Relaxed structures: Hf3C2Si

The amount of Ge in Hf3C2Si was varied, by putting it in place of one Si atom in cells of 48 and 24 atoms. In each cell the atoms and the lattice relaxed.

Hf3C2Si (P63/mmc), relaxed in LDA (GPAW):
{"group": "P6_3/mmc", "cell": {"a": 3.244, "c": 18.39}, "sites": [["C", "4f", "1/3", "2/3", 0.5737], ["Hf", "2a", 0, 0, 0], ["Hf", "4f", "1/3", "2/3", 0.1381], ["Si", "2b", 0, 0, 0.25]]}

Hf3C2Si (P63/mmc), relaxed in r2SCAN+SOC (our DFT code):
{"group": "P6_3/mmc", "cell": {"a": 3.29, "c": 18.529}, "sites": [["C", "4f", "1/3", "2/3", 0.5741], ["Hf", "2a", 0, 0, 0], ["Hf", "4f", "1/3", "2/3", 0.1387], ["Si", "2b", 0, 0, 0.25]]}

Hf3C2Si (P63/mmc), relaxed in HSE06 (our DFT code):
{"group": "P6_3/mmc", "cell": {"a": 3.289, "c": 18.595}, "sites": [["C", "4f", "1/3", "2/3", 0.5739], ["Hf", "2a", 0, 0, 0], ["Hf", "4f", "1/3", "2/3", 0.1382], ["Si", "2b", 0, 0, 0.25]]}

Hf3C2Si (P63/mmc), relaxed in HSE12s (our DFT code):
{"group": "P6_3/mmc", "cell": {"a": 3.289, "c": 18.599}, "sites": [["C", "4f", "1/3", "2/3", 0.5739], ["Hf", "2a", 0, 0, 0], ["Hf", "4f", "1/3", "2/3", 0.1381], ["Si", "2b", 0, 0, 0.25]]}

Ge substituting for Si in Hf3C2Si (P63/mmc), 12.5% Ge, relaxed in r2SCAN (our DFT code):
{"group": "P-6m2", "cell": {"a": 6.592, "c": 18.545}, "sites": [["C", "2h", "1/3", "2/3", 0.1766], ["C", "2i", "2/3", "1/3", 0.3243], ["C", "6n", 0.1667, 0.3333, 0.3243], ["C", "6n", 0.3337, 0.1668, 0.176], ["Ge", "1a", 0, 0, 0], ["Hf", "2g", 0, 0, 0.2503], ["Hf", "2h", "1/3", "2/3", 0.3889], ["Hf", "2i", "2/3", "1/3", 0.1108], ["Hf", "6n", 0.1673, 0.3345, 0.1121], ["Hf", "6n", 0.3333, 0.1666, 0.389], ["Hf", "6n", 0.5002, 0.0004, 0.2504], ["Si", "1b", 0, 0, 0.5], ["Si", "3j", 0.0053, 0.5026, 0], ["Si", "3k", 0, 0.5, 0.5]]}

Ge substituting for Si in Hf3C2Si (P63/mmc), 12.5% Ge, relaxed in PBEsol (our DFT code):
{"group": "P-6m2", "cell": {"a": 6.535, "c": 18.505}, "sites": [["C", "2h", "1/3", "2/3", 0.177], ["C", "2i", "2/3", "1/3", 0.3239], ["C", "6n", 0.1667, 0.3333, 0.3239], ["C", "6n", 0.3337, 0.1668, 0.1765], ["Ge", "1a", 0, 0, 0], ["Hf", "2g", 0, 0, 0.2503], ["Hf", "2h", "1/3", "2/3", 0.3884], ["Hf", "2i", "2/3", "1/3", 0.1114], ["Hf", "6n", 0.1672, 0.3345, 0.1126], ["Hf", "6n", 0.3333, 0.1666, 0.3884], ["Hf", "6n", 0.5002, 0.0003, 0.2504], ["Si", "1b", 0, 0, 0.5], ["Si", "3j", 0.0049, 0.5024, 0], ["Si", "3k", 0.5, 0, 0.5]]}

Ge substituting for Si in Hf3C2Si (P63/mmc), 12.5% Ge, relaxed in r2SCAN+SOC (our DFT code):
{"group": "P-6m2", "cell": {"a": 6.585, "c": 18.538}, "sites": [["C", "2h", "1/3", "2/3", 0.1766], ["C", "2i", "2/3", "1/3", 0.3243], ["C", "6n", 0.1667, 0.3333, 0.3243], ["C", "6n", 0.3337, 0.1668, 0.176], ["Ge", "1a", 0, 0, 0], ["Hf", "2g", 0, 0, 0.2503], ["Hf", "2h", "1/3", "2/3", 0.3889], ["Hf", "2i", "2/3", "1/3", 0.1108], ["Hf", "6n", 0.1673, 0.3346, 0.1121], ["Hf", "6n", 0.3333, 0.1666, 0.389], ["Hf", "6n", 0.5002, 0.0004, 0.2504], ["Si", "1b", 0, 0, 0.5], ["Si", "3j", 0.0056, 0.5028, 0], ["Si", "3k", 0.0001, 0.5, 0.5]]}

Ge substituting for Si in Hf3C2Si (P63/mmc), 12.5% Ge, relaxed in HSE06 (our DFT code):
{"group": "P-6m2", "cell": {"a": 6.586, "c": 18.581}, "sites": [["C", "2h", "1/3", "2/3", 0.1768], ["C", "2i", "2/3", "1/3", 0.3242], ["C", "6n", 0.1667, 0.3333, 0.3242], ["C", "6n", 0.3337, 0.1668, 0.1762], ["Ge", "1a", 0, 0, 0], ["Hf", "2g", 0, 0, 0.2503], ["Hf", "2h", "1/3", "2/3", 0.3885], ["Hf", "2i", "2/3", "1/3", 0.1112], ["Hf", "6n", 0.1673, 0.3345, 0.1125], ["Hf", "6n", 0.3333, 0.1666, 0.3886], ["Hf", "6n", 0.5002, 0.0004, 0.2504], ["Si", "1b", 0, 0, 0.5], ["Si", "3j", 0.0056, 0.5028, 0], ["Si", "3k", 0.0001, 0.5, 0.5]]}

Ge substituting for Si in Hf3C2Si (P63/mmc), 25% Ge, relaxed in r2SCAN (our DFT code):
{"group": "P-6m2", "cell": {"a": 3.296, "c": 37.158}, "sites": [["C", "2h", "1/3", "2/3", 0.1629], ["C", "2h", "1/3", "2/3", 0.3384], ["C", "2i", "2/3", "1/3", 0.0888], ["C", "2i", "2/3", "1/3", 0.4123], ["Ge", "1a", 0, 0, 0], ["Hf", "2g", 0, 0, 0.1261], ["Hf", "2g", 0, 0, 0.3753], ["Hf", "2h", "1/3", "2/3", 0.0571], ["Hf", "2h", "1/3", "2/3", 0.4445], ["Hf", "2i", "2/3", "1/3", 0.1951], ["Hf", "2i", "2/3", "1/3", 0.3062], ["Si", "1b", 0, 0, 0.5], ["Si", "2g", 0, 0, 0.2507]]}

Ge substituting for Si in Hf3C2Si (P63/mmc), 25% Ge, relaxed in PBEsol (our DFT code):
{"group": "P-6m2", "cell": {"a": 3.268, "c": 37.066}, "sites": [["C", "2h", "1/3", "2/3", 0.1627], ["C", "2h", "1/3", "2/3", 0.3386], ["C", "2i", "2/3", "1/3", 0.0891], ["C", "2i", "2/3", "1/3", 0.4121], ["Ge", "1a", 0, 0, 0], ["Hf", "2g", 0, 0, 0.1261], ["Hf", "2g", 0, 0, 0.3753], ["Hf", "2h", "1/3", "2/3", 0.0573], ["Hf", "2h", "1/3", "2/3", 0.4443], ["Hf", "2i", "2/3", "1/3", 0.1949], ["Hf", "2i", "2/3", "1/3", 0.3064], ["Si", "1b", 0, 0, 0.5], ["Si", "2g", 0, 0, 0.2507]]}

Ge substituting for Si in Hf3C2Si (P63/mmc), 25% Ge, relaxed in LDA (GPAW):
{"group": "P-6m2", "cell": {"a": 3.247, "c": 36.843}, "sites": [["C", "2h", "1/3", "2/3", 0.1626], ["C", "2h", "1/3", "2/3", 0.3385], ["C", "2i", "2/3", "1/3", 0.089], ["C", "2i", "2/3", "1/3", 0.4121], ["Ge", "1a", 0, 0, 0], ["Hf", "2g", 0, 0, 0.1259], ["Hf", "2g", 0, 0, 0.3753], ["Hf", "2h", "1/3", "2/3", 0.0572], ["Hf", "2h", "1/3", "2/3", 0.4442], ["Hf", "2i", "2/3", "1/3", 0.1947], ["Hf", "2i", "2/3", "1/3", 0.3064], ["Si", "1b", 0, 0, 0.5], ["Si", "2g", 0, 0, 0.2506]]}

Ge substituting for Si in Hf3C2Si (P63/mmc), 25% Ge, relaxed in r2SCAN+SOC (our DFT code):
{"group": "P-6m2", "cell": {"a": 3.294, "c": 37.134}, "sites": [["C", "2h", "1/3", "2/3", 0.1629], ["C", "2h", "1/3", "2/3", 0.3384], ["C", "2i", "2/3", "1/3", 0.0888], ["C", "2i", "2/3", "1/3", 0.4123], ["Ge", "1a", 0, 0, 0], ["Hf", "2g", 0, 0, 0.1261], ["Hf", "2g", 0, 0, 0.3753], ["Hf", "2h", "1/3", "2/3", 0.0571], ["Hf", "2h", "1/3", "2/3", 0.4446], ["Hf", "2i", "2/3", "1/3", 0.1951], ["Hf", "2i", "2/3", "1/3", 0.3062], ["Si", "1b", 0, 0, 0.5], ["Si", "2g", 0, 0, 0.2507]]}

Ge substituting for Si in Hf3C2Si (P63/mmc), 25% Ge, relaxed in HSE06 (our DFT code):
{"group": "P-6m2", "cell": {"a": 3.292, "c": 37.271}, "sites": [["C", "2h", "1/3", "2/3", 0.1629], ["C", "2h", "1/3", "2/3", 0.3385], ["C", "2i", "2/3", "1/3", 0.0891], ["C", "2i", "2/3", "1/3", 0.4122], ["Ge", "1a", 0, 0, 0], ["Hf", "2g", 0, 0, 0.1262], ["Hf", "2g", 0, 0, 0.3754], ["Hf", "2h", "1/3", "2/3", 0.0575], ["Hf", "2h", "1/3", "2/3", 0.4443], ["Hf", "2i", "2/3", "1/3", 0.1949], ["Hf", "2i", "2/3", "1/3", 0.3065], ["Si", "1b", 0, 0, 0.5], ["Si", "2g", 0, 0, 0.2508]]}

Ge substituting for Si in Hf3C2Si (P63/mmc), 25% Ge, relaxed in HSE12s (our DFT code):
{"group": "P-6m2", "cell": {"a": 3.292, "c": 37.282}, "sites": [["C", "2h", "1/3", "2/3", 0.1629], ["C", "2h", "1/3", "2/3", 0.3385], ["C", "2i", "2/3", "1/3", 0.0891], ["C", "2i", "2/3", "1/3", 0.4122], ["Ge", "1a", 0, 0, 0], ["Hf", "2g", 0, 0, 0.1262], ["Hf", "2g", 0, 0, 0.3754], ["Hf", "2h", "1/3", "2/3", 0.0575], ["Hf", "2h", "1/3", "2/3", 0.4443], ["Hf", "2i", "2/3", "1/3", 0.1949], ["Hf", "2i", "2/3", "1/3", 0.3065], ["Si", "1b", 0, 0, 0.5], ["Si", "2g", 0, 0, 0.2508]]}
